Relaxed structures: ScHf3Ir12

One point defect at a time was put into ScHf3Ir12: Hf vacancy (site 2 of 2); Ir vacancy (site 1 of 5); Ir vacancy (site 4 of 5). The perfect cell has 32 atoms. Its lattice was held, and the atoms relaxed.

ScHf3Ir12 (P4/mmm), relaxed in r2SCAN:
{"group": "P4/mmm", "cell": {"a": 3.938, "c": 15.734}, "sites": [["Hf", "1b", 0, 0, 0.5], ["Hf", "2g", 0, 0, 0.2491], ["Ir", "1c", 0.5, 0.5, 0], ["Ir", "1d", 0.5, 0.5, 0.5], ["Ir", "2h", 0.5, 0.5, 0.2494], ["Ir", "4i", 0, 0.5, 0.1245], ["Ir", "4i", 0, 0.5, 0.3747], ["Sc", "1a", 0, 0, 0]]}

ScHf3Ir12 (P4/mmm), relaxed in PBEsol:
{"group": "P4/mmm", "cell": {"a": 3.919, "c": 15.65}, "sites": [["Hf", "1b", 0, 0, 0.5], ["Hf", "2g", 0, 0, 0.2489], ["Ir", "1c", 0.5, 0.5, 0], ["Ir", "1d", 0.5, 0.5, 0.5], ["Ir", "2h", 0.5, 0.5, 0.2493], ["Ir", "4i", 0, 0.5, 0.1242], ["Ir", "4i", 0, 0.5, 0.3746], ["Sc", "1a", 0, 0, 0]]}

ScHf3Ir12 (P4/mmm), relaxed in r2SCAN+D3(BJ)-ATM:
{"group": "P4/mmm", "cell": {"a": 3.931, "c": 15.706}, "sites": [["Hf", "1b", 0, 0, 0.5], ["Hf", "2g", 0, 0, 0.2491], ["Ir", "1c", 0.5, 0.5, 0], ["Ir", "1d", 0.5, 0.5, 0.5], ["Ir", "2h", 0.5, 0.5, 0.2494], ["Ir", "4i", 0, 0.5, 0.1245], ["Ir", "4i", 0, 0.5, 0.3747], ["Sc", "1a", 0, 0, 0]]}

A neutral Hf vacancy (site 2 of 2) in ScHf3Ir12 (P4/mmm), 32-atom cell, relaxed in r2SCAN:
{"group": "I4mm", "cell": {"a": 5.569, "c": 31.468}, "sites": [["Hf", "2a", 0, 0, 0.2509], ["Hf", "2a", 0, 0, 0.3749], ["Hf", "2a", 0, 0, 0.6241], ["Hf", "2a", 0, 0, 0.7444], ["Hf", "2a", 0, 0, 0.8761], ["Ir", "4b", 0, 0.5, 0.0017], ["Ir", "4b", 0, 0.5, 0.125], ["Ir", "4b", 0, 0.5, 0.2485], ["Ir", "4b", 0, 0.5, 0.3751], ["Ir", "8c", 0.2334, 0.2334, 0.0661], ["Ir", "8c", 0.2371, 0.2371, 0.1841], ["Ir", "8c", 0.2488, 0.2488, 0.8114], ["Ir", "8c", 0.2489, 0.2489, 0.4387], ["Sc", "2a", 0, 0, 0.5054], ["Sc", "2a", 0, 0, 0.9984]]}

A neutral Hf vacancy (site 2 of 2) in ScHf3Ir12 (P4/mmm), 32-atom cell, relaxed in PBEsol:
{"group": "I4mm", "cell": {"a": 5.543, "c": 31.301}, "sites": [["Hf", "2a", 0, 0, 0.2506], ["Hf", "2a", 0, 0, 0.3751], ["Hf", "2a", 0, 0, 0.6241], ["Hf", "2a", 0, 0, 0.7446], ["Hf", "2a", 0, 0, 0.876], ["Ir", "4b", 0, 0.5, 0.0018], ["Ir", "4b", 0, 0.5, 0.1249], ["Ir", "4b", 0, 0.5, 0.2485], ["Ir", "4b", 0, 0.5, 0.3752], ["Ir", "8c", 0.234, 0.234, 0.0659], ["Ir", "8c", 0.2377, 0.2377, 0.184], ["Ir", "8c", 0.2489, 0.2489, 0.8115], ["Ir", "8c", 0.2491, 0.2491, 0.4388], ["Sc", "2a", 0, 0, 0.5051], ["Sc", "2a", 0, 0, 0.9987]]}

A neutral Hf vacancy (site 2 of 2) in ScHf3Ir12 (P4/mmm), 32-atom cell, relaxed in r2SCAN+D3(BJ)-ATM:
{"group": "I4mm", "cell": {"a": 5.56, "c": 31.413}, "sites": [["Hf", "2a", 0, 0, 0.2508], ["Hf", "2a", 0, 0, 0.375], ["Hf", "2a", 0, 0, 0.6241], ["Hf", "2a", 0, 0, 0.7444], ["Hf", "2a", 0, 0, 0.8761], ["Ir", "4b", 0, 0.5, 0.0018], ["Ir", "4b", 0, 0.5, 0.125], ["Ir", "4b", 0, 0.5, 0.2484], ["Ir", "4b", 0, 0.5, 0.3751], ["Ir", "8c", 0.2336, 0.2336, 0.066], ["Ir", "8c", 0.2372, 0.2372, 0.184], ["Ir", "8c", 0.2488, 0.2488, 0.8114], ["Ir", "8c", 0.2489, 0.2489, 0.4387], ["Sc", "2a", 0, 0, 0.5053], ["Sc", "2a", 0, 0, 0.9985]]}

A neutral Ir vacancy (site 1 of 5) in ScHf3Ir12 (P4/mmm), 32-atom cell, relaxed in r2SCAN:
{"group": "I4/mmm", "cell": {"a": 5.569, "c": 31.468}, "sites": [["Hf", "4d", 0, 0.5, 0.25], ["Hf", "8g", 0, 0.5, 0.125], ["Ir", "2b", 0, 0, 0.5], ["Ir", "4e", 0, 0, 0.1248], ["Ir", "4e", 0, 0, 0.2499], ["Ir", "4e", 0, 0, 0.3764], ["Ir", "16m", 0.2461, 0.2461, 0.0624], ["Ir", "16m", 0.2494, 0.2494, 0.3128], ["Sc", "4c", 0, 0.5, 0]]}

A neutral Ir vacancy (site 1 of 5) in ScHf3Ir12 (P4/mmm), 32-atom cell, relaxed in PBEsol:
{"group": "I4/mmm", "cell": {"a": 5.543, "c": 31.301}, "sites": [["Hf", "4d", 0, 0.5, 0.25], ["Hf", "8g", 0, 0.5, 0.1247], ["Ir", "2b", 0, 0, 0.5], ["Ir", "4e", 0, 0, 0.1248], ["Ir", "4e", 0, 0, 0.2499], ["Ir", "4e", 0, 0, 0.3762], ["Ir", "16m", 0.2462, 0.2462, 0.0622], ["Ir", "16m", 0.2495, 0.2495, 0.3129], ["Sc", "4c", 0, 0.5, 0]]}

A neutral Ir vacancy (site 1 of 5) in ScHf3Ir12 (P4/mmm), 32-atom cell, relaxed in r2SCAN+D3(BJ)-ATM:
{"group": "I4/mmm", "cell": {"a": 5.56, "c": 31.413}, "sites": [["Hf", "4d", 0, 0.5, 0.25], ["Hf", "8g", 0, 0.5, 0.1249], ["Ir", "2b", 0, 0, 0.5], ["Ir", "4e", 0, 0, 0.1248], ["Ir", "4e", 0, 0, 0.2499], ["Ir", "4e", 0, 0, 0.3764], ["Ir", "16m", 0.246, 0.246, 0.0623], ["Ir", "16m", 0.2494, 0.2494, 0.3128], ["Sc", "4c", 0, 0.5, 0]]}

A neutral Ir vacancy (site 4 of 5) in ScHf3Ir12 (P4/mmm), 32-atom cell, relaxed in r2SCAN:
31
Lattice="-3.9381 3.9381 0 -3.9381 -3.9381 0 3.9381 0 15.7339" pbc="T T T"
Ir -5.803 1.969 0.026
Ir -2.074 1.969 0.026
Sc -3.938 -3.815 0.053
Sc -3.938 -0.123 0.053
Ir -5.907 0 1.955
Ir -1.969 0 1.955
Ir -3.938 1.969 1.962
Ir -1.908 -1.969 3.891
Hf -3.938 -0.078 3.885
Hf 0 0.078 3.885
Ir -2.03 1.969 3.891
Ir -3.938 -1.969 5.877
Ir -5.907 0 5.873
Ir -1.969 0 5.873
Ir -3.938 1.969 5.857
Ir -1.964 -1.969 7.847
Ir -1.974 1.969 7.847
Hf -3.938 0.004 7.866
Hf 0 -0.004 7.866
Ir 0 -1.969 9.842
Ir -1.969 0 9.838
Ir 1.969 0 9.838
Ir 0 1.969 9.832
Ir -1.973 -1.969 11.827
Hf -3.938 -0.004 11.817
Hf 0 0.004 11.817
Ir -1.965 1.969 11.827
Ir 0 -1.969 13.793
Ir -1.969 0 13.796
Ir 1.969 0 13.796
Ir 0 1.969 13.81

A neutral Ir vacancy (site 4 of 5) in ScHf3Ir12 (P4/mmm), 32-atom cell, relaxed in PBEsol:
31
Lattice="-3.9192 3.9192 0 -3.9192 -3.9192 0 3.9192 0 15.6504" pbc="T T T"
Ir -5.776 1.96 0.023
Ir -2.062 1.96 0.023
Sc -3.919 -3.797 0.061
Sc -3.919 -0.122 0.061
Ir -5.879 0 1.939
Ir -1.96 0 1.939
Ir -3.919 1.96 1.947
Ir -1.896 -1.96 3.873
Hf -3.919 -0.082 3.852
Hf 0 0.082 3.852
Ir -2.024 1.96 3.873
Ir -3.919 -1.96 5.844
Ir -5.879 0 5.838
Ir -1.96 0 5.838
Ir -3.919 1.96 5.825
Ir -1.956 -1.96 7.806
Hf -3.919 0.004 7.821
Hf 0 -0.004 7.821
Ir -1.964 1.96 7.806
Ir 0 -1.96 9.791
Ir -1.96 0 9.787
Ir 1.96 0 9.787
Ir 0 1.96 9.781
Ir -1.964 -1.96 11.764
Hf -3.919 -0.003 11.759
Hf 0 0.003 11.759
Ir -1.956 1.96 11.764
Ir 0 -1.96 13.727
Ir -1.96 0 13.73
Ir 1.96 0 13.73
Ir 0 1.96 13.739

A neutral Ir vacancy (site 4 of 5) in ScHf3Ir12 (P4/mmm), 32-atom cell, relaxed in r2SCAN+D3(BJ)-ATM:
31
Lattice="-3.9312 3.9312 0 -3.9312 -3.9312 0 3.9312 0 15.7064" pbc="T T T"
Ir -5.795 1.966 0.027
Ir -2.067 1.966 0.027
Sc -3.931 -3.809 0.054
Sc -3.931 -0.122 0.054
Ir -5.897 0 1.95
Ir -1.966 0 1.95
Ir -3.931 1.966 1.958
Ir -1.905 -1.966 3.884
Hf -3.931 -0.079 3.875
Hf 0 0.079 3.875
Ir -2.026 1.966 3.884
Ir -3.931 1.966 5.846
Ir -3.931 -1.966 5.866
Ir -5.897 0 5.862
Ir -1.966 0 5.862
Ir -1.961 -1.966 7.833
Ir -1.97 1.966 7.833
Hf -3.931 0.004 7.851
Hf 0 -0.004 7.851
Ir 0 -1.966 9.825
Ir -1.966 0 9.821
Ir 1.966 0 9.821
Ir 0 1.966 9.816
Ir -1.97 -1.966 11.807
Hf -3.931 -0.003 11.798
Hf 0 0.003 11.798
Ir -1.962 1.966 11.807
Ir 0 -1.966 13.771
Ir -1.966 0 13.773
Ir 1.966 0 13.773
Ir 0 1.966 13.787
